Relaxed structures: R-3c FeBO3(0001) on Fm-3m K2Pt(111)

4 cells of FeBO3(0001) on 3 of K2Pt(111), with [11-20] along [1-21]; the film is strained by −0.5% and −0.5% in the plane and +0.6% along its normal. The learned potential PET-MAD placed the film on the substrate, for up to three pairs of terminations. DFT then relaxed up to 6 Å on each side of the interface, with the rest of the substrate held and the rest of the film rigid, and the same atoms of each slab alone.

The interface (32 B, 32 Fe, 36 K, 96 O and 18 Pt atoms), relaxed in r2SCAN+rVV10:
214
Lattice="0 9.1797 0 -7.9499 -4.5899 0 0 0 60.48" pbc="T T F"
K -7.942 -4.576 7.56
K -5.292 0.014 7.56
K -2.642 4.604 7.56
Pt -5.295 -3.047 8.718
Pt -7.945 1.543 8.718
Pt -2.645 1.543 8.718
K -7.94 -1.517 9.797
K -2.64 -1.517 9.797
K -5.29 3.073 9.797
K -5.299 -3.058 11.95
K -2.649 1.532 11.95
K 0 6.122 11.95
Pt -2.65 -1.53 13.018
Pt -5.3 3.06 13.018
Pt 0 3.06 13.018
K -5.3 0 14.1
K 0 0 14.1
K -2.65 4.59 14.1
K -2.65 -1.53 16.264
K -5.3 3.06 16.264
K 0 3.06 16.264
Pt -5.3 0 17.346
Pt 0 0 17.346
Pt -2.65 4.59 17.346
K -5.3 -3.06 18.427
K -2.65 1.53 18.427
K 0 6.12 18.427
K -5.3 0 20.591
K 0 0 20.591
K -2.65 4.59 20.591
Pt -5.3 -3.06 21.673
Pt -2.65 1.53 21.673
Pt 0 6.12 21.673
K -2.65 -1.53 22.755
K -5.3 3.06 22.755
K 0 3.06 22.755
K -5.3 -3.06 24.919
K -2.65 1.53 24.919
K 0 6.12 24.919
Pt -2.65 -1.53 26
Pt -5.3 3.06 26
Pt 0 3.06 26
K -7.905 4.569 27.032
K -5.32 -0.004 27.078
K -2.676 4.609 27.099
K -2.632 -1.451 29.334
K -0.092 3.028 29.301
K -5.169 2.946 29.463
Pt -7.832 4.534 30.161
Pt -5.351 -0.121 30.344
Pt -2.66 4.649 30.393
K -0.073 6.189 31.797
K -5.48 -3.146 31.885
K -1.704 1.18 32.441
O -6.555 2.86 33.841
O -0.992 7.965 33.809
O -7.31 -4.097 33.851
O -6.416 -1.726 33.927
B -7.532 -0.934 33.924
O -7.364 0.412 33.945
O -0.899 3.184 33.897
B -7.584 3.751 33.852
Fe -6.372 1.466 35.115
Fe -6.375 -3.146 35.188
Fe -2.074 -0.981 35.306
Fe -2.058 3.643 35.281
O -3.697 -0.235 36.01
O -3.693 4.358 36.014
O -4.85 2.272 36.118
B -4.869 3.648 36.137
O -4.851 -2.318 36.176
B -4.878 -0.937 36.159
O -2.123 1.954 36.25
O -6.042 -0.24 36.323
O -6.043 4.34 36.294
O -2.118 6.531 36.258
O -7.705 -2.498 36.411
O -0.827 -0.008 36.412
B -0.908 1.354 36.389
O -7.703 2.097 36.375
O -0.828 4.578 36.436
B -0.896 5.936 36.384
Fe -3.598 1.349 37.468
Fe -3.593 5.933 37.483
Fe -7.445 -0.905 37.594
Fe -7.452 3.675 37.586
O -6.161 -1.86 38.744
O -3.416 -1.6 38.657
B -2.218 -0.923 38.71
O -2.216 0.45 38.705
O -4.987 0.667 38.716
B -6.166 1.361 38.746
O -6.156 2.733 38.728
O -3.42 2.991 38.653
O -1.03 2.97 38.735
B -2.22 3.663 38.712
O -2.219 5.039 38.714
O -4.991 5.254 38.714
O -1.028 7.56 38.726
O -7.362 -3.91 38.761
B -6.171 -3.231 38.75
O -7.36 0.688 38.766
Fe -4.858 -0.93 39.94
Fe -0.883 1.365 39.94
Fe -4.858 3.66 39.94
Fe -0.883 5.955 39.94
O -4.736 -2.541 41.142
O -7.501 -2.314 41.143
B -7.508 -0.93 41.143
O -6.313 -0.232 41.144
O -0.761 -0.245 41.142
O -3.526 -0.019 41.143
B -3.533 1.365 41.143
O -4.736 2.049 41.142
O -2.338 2.063 41.144
O -7.501 2.275 41.143
B -7.508 3.659 41.143
O -0.761 4.344 41.142
O -6.313 4.358 41.144
O -3.526 4.57 41.143
B -3.533 5.954 41.143
O -2.338 6.653 41.144
Fe -6.183 -3.225 42.35
Fe -2.208 -0.93 42.35
Fe -6.183 1.365 42.35
Fe -2.208 3.66 42.35
O -7.631 -3.91 43.554
O -6.052 -1.629 43.557
O -3.656 -1.615 43.554
B -4.858 -0.93 43.554
O -4.867 0.454 43.558
O -7.631 0.68 43.554
O -2.078 0.665 43.557
B -0.883 1.365 43.554
O -0.892 2.749 43.558
O -6.052 2.961 43.557
O -3.656 2.974 43.554
B -4.858 3.66 43.554
O -4.867 5.044 43.558
O -2.078 5.255 43.557
B -0.883 5.955 43.554
O -0.892 7.339 43.558
Fe -7.508 -0.93 44.76
Fe -3.533 1.365 44.76
Fe -7.508 3.66 44.76
Fe -3.533 5.955 44.76
B -6.183 -3.225 45.963
O -7.386 -2.541 45.962
O -4.988 -2.527 45.964
B -2.208 -0.93 45.963
O -3.411 -0.245 45.962
O -1.013 -0.232 45.964
O -6.176 -0.02 45.963
B -6.183 1.365 45.963
O -7.386 2.049 45.962
O -4.988 2.063 45.964
O -2.201 2.275 45.963
B -2.208 3.659 45.963
O -3.411 4.344 45.962
O -1.013 4.358 45.964
O -6.176 4.57 45.963
O -2.201 6.865 45.963
Fe -4.858 -0.93 47.17
Fe -0.883 1.365 47.17
Fe -4.858 3.66 47.17
Fe -0.883 5.955 47.17
O -7.534 -4.15 48.329
O -3.496 -1.847 48.349
O -6.338 -1.627 48.291
B -7.521 -0.934 48.319
O -7.534 0.44 48.329
O -4.712 0.679 48.315
B -3.517 1.364 48.336
O -3.496 2.743 48.349
O -6.338 2.963 48.291
B -7.521 3.656 48.319
O -4.712 5.269 48.315
B -3.517 5.954 48.336
O -2.312 0.687 48.413
O -0.763 2.966 48.364
O -2.312 5.277 48.413
O -0.763 7.556 48.364
Fe -6.256 -3.215 49.459
Fe -6.256 1.375 49.459
Fe -2.139 -0.938 49.563
Fe -2.139 3.652 49.563
O -4.886 -2.31 50.525
O -4.886 2.28 50.525
B -4.847 -0.947 50.589
O -5.993 -0.218 50.559
B -4.847 3.643 50.589
O -5.993 4.372 50.559
O -7.689 -2.539 50.661
O -3.612 -0.344 50.709
O -7.689 2.051 50.661
O -3.612 4.246 50.709
O -0.889 -0.067 50.863
B -0.872 1.32 50.883
O -0.889 4.523 50.863
B -0.872 5.91 50.883
O -2.08 2.024 51.017
O -2.08 6.613 51.017
Fe -3.703 1.307 51.64
Fe -3.703 5.897 51.64
Fe -7.271 -0.845 51.897
Fe -7.271 3.745 51.897
O -6.185 -1.848 52.941
O -6.185 2.742 52.941
O -7.203 -3.958 52.98
B -6.074 -3.194 52.999
O -7.203 0.632 52.98
O -4.758 0.87 52.998
B -6.074 1.396 52.999
O -4.758 5.46 52.998

The strained slab of R-3c FeBO3(0001) alone (32 B, 32 Fe and 96 O atoms), relaxed in r2SCAN+rVV10:
160
Lattice="0 9.1797 0 -7.9499 -4.5899 0 0 0 32" pbc="T T F"
B -7.579 -0.855 6.418
O -0.946 3.254 6.444
B -7.582 3.735 6.418
O -0.948 7.843 6.444
O -7.424 -4.099 6.455
O -6.472 -1.645 6.471
O -7.421 0.49 6.454
O -6.474 2.946 6.47
Fe -6.375 -3.116 7.571
Fe -6.374 1.475 7.57
Fe -2.062 -0.955 7.793
Fe -2.061 3.635 7.792
O -3.689 -0.213 8.508
O -3.688 4.377 8.508
B -4.875 -0.921 8.645
B -4.874 3.669 8.645
O -4.843 -2.299 8.66
O -4.842 2.291 8.659
O -6.031 -0.217 8.822
O -2.108 1.989 8.772
O -6.03 4.372 8.822
O -2.109 6.58 8.773
O -7.691 -2.497 8.905
O -0.856 0.003 8.919
B -0.889 1.37 8.877
O -7.691 2.093 8.905
O -0.855 4.593 8.919
B -0.89 5.96 8.877
Fe -3.615 1.368 9.936
Fe -3.615 5.958 9.937
Fe -7.432 -0.895 10.045
Fe -7.432 3.695 10.045
O -3.418 -1.587 11.118
O -3.418 3.003 11.118
O -7.357 -3.894 11.241
B -6.172 -3.211 11.222
O -6.159 -1.841 11.218
B -2.219 -0.906 11.178
O -2.231 0.469 11.173
O -7.356 0.697 11.241
O -4.984 0.69 11.189
B -6.171 1.379 11.221
O -6.159 2.749 11.217
O -1.03 2.996 11.208
B -2.219 3.684 11.178
O -2.231 5.059 11.173
O -4.985 5.28 11.189
O -1.03 7.586 11.208
Fe -4.854 -0.907 12.39
Fe -0.879 1.388 12.39
Fe -4.854 3.683 12.39
Fe -0.879 5.978 12.39
O -4.733 -2.518 13.592
O -7.497 -2.292 13.593
B -7.505 -0.908 13.593
O -6.31 -0.209 13.594
O -0.758 -0.223 13.592
O -3.522 0.003 13.593
B -3.53 1.387 13.593
O -4.733 2.072 13.592
O -2.335 2.086 13.594
O -7.497 2.298 13.593
B -7.505 3.682 13.593
O -6.31 4.381 13.594
O -0.758 4.367 13.592
O -3.522 4.593 13.593
B -3.53 5.977 13.593
O -2.335 6.676 13.594
Fe -6.179 -3.202 14.8
Fe -2.204 -0.907 14.8
Fe -6.179 1.388 14.8
Fe -2.204 3.683 14.8
O -7.628 -3.888 16.004
O -6.049 -1.607 16.007
O -3.653 -1.593 16.004
B -4.855 -0.907 16.004
O -4.863 0.477 16.008
O -7.628 0.702 16.004
O -2.074 0.688 16.007
B -0.88 1.388 16.004
O -0.888 2.772 16.008
O -6.049 2.983 16.007
O -3.653 2.997 16.004
B -4.855 3.683 16.004
O -4.863 5.067 16.008
O -2.074 5.278 16.007
B -0.88 5.977 16.004
O -0.888 7.362 16.008
Fe -7.504 -0.907 17.21
Fe -3.529 1.388 17.21
Fe -7.504 3.683 17.21
Fe -3.529 5.978 17.21
B -6.18 -3.203 18.413
O -7.383 -2.518 18.412
O -4.985 -2.504 18.413
B -2.205 -0.908 18.413
O -3.408 -0.223 18.412
O -1.01 -0.209 18.413
O -6.172 0.003 18.413
B -6.18 1.387 18.413
O -7.383 2.072 18.412
O -4.985 2.086 18.413
O -2.197 2.298 18.413
B -2.205 3.682 18.413
O -3.408 4.367 18.412
O -1.01 4.381 18.413
O -6.172 4.593 18.413
O -2.197 6.888 18.413
Fe -4.854 -0.907 19.62
Fe -0.879 1.388 19.62
Fe -4.854 3.683 19.62
Fe -0.879 5.978 19.62
O -6.335 -1.604 20.741
O -6.335 2.985 20.741
O -7.53 -4.127 20.779
O -3.493 -1.825 20.799
B -7.517 -0.911 20.769
O -7.53 0.463 20.779
O -4.708 0.701 20.765
B -3.514 1.387 20.786
O -3.493 2.765 20.799
O -0.759 2.989 20.814
B -7.517 3.679 20.769
O -4.708 5.291 20.765
B -3.514 5.977 20.786
O -0.759 7.579 20.814
O -2.309 0.71 20.863
O -2.309 5.3 20.863
Fe -6.253 -3.192 21.909
Fe -6.253 1.398 21.909
Fe -2.136 -0.915 22.013
Fe -2.136 3.675 22.013
O -4.883 -2.287 22.974
B -4.843 -0.924 23.039
O -5.989 -0.195 23.009
O -4.883 2.303 22.974
B -4.843 3.666 23.039
O -5.989 4.394 23.009
O -7.685 -2.516 23.111
O -7.685 2.074 23.111
O -3.609 -0.321 23.159
O -3.609 4.269 23.159
O -0.885 -0.044 23.313
B -0.868 1.343 23.333
O -0.885 4.546 23.313
B -0.868 5.933 23.333
O -2.076 2.046 23.467
O -2.076 6.636 23.467
Fe -3.699 1.33 24.09
Fe -3.699 5.919 24.09
Fe -7.268 -0.822 24.347
Fe -7.268 3.768 24.347
O -7.199 -3.936 25.43
B -6.07 -3.171 25.448
O -6.181 -1.825 25.39
O -7.199 0.654 25.43
O -4.755 0.893 25.448
B -6.07 1.419 25.448
O -6.181 2.765 25.39
O -4.755 5.482 25.448
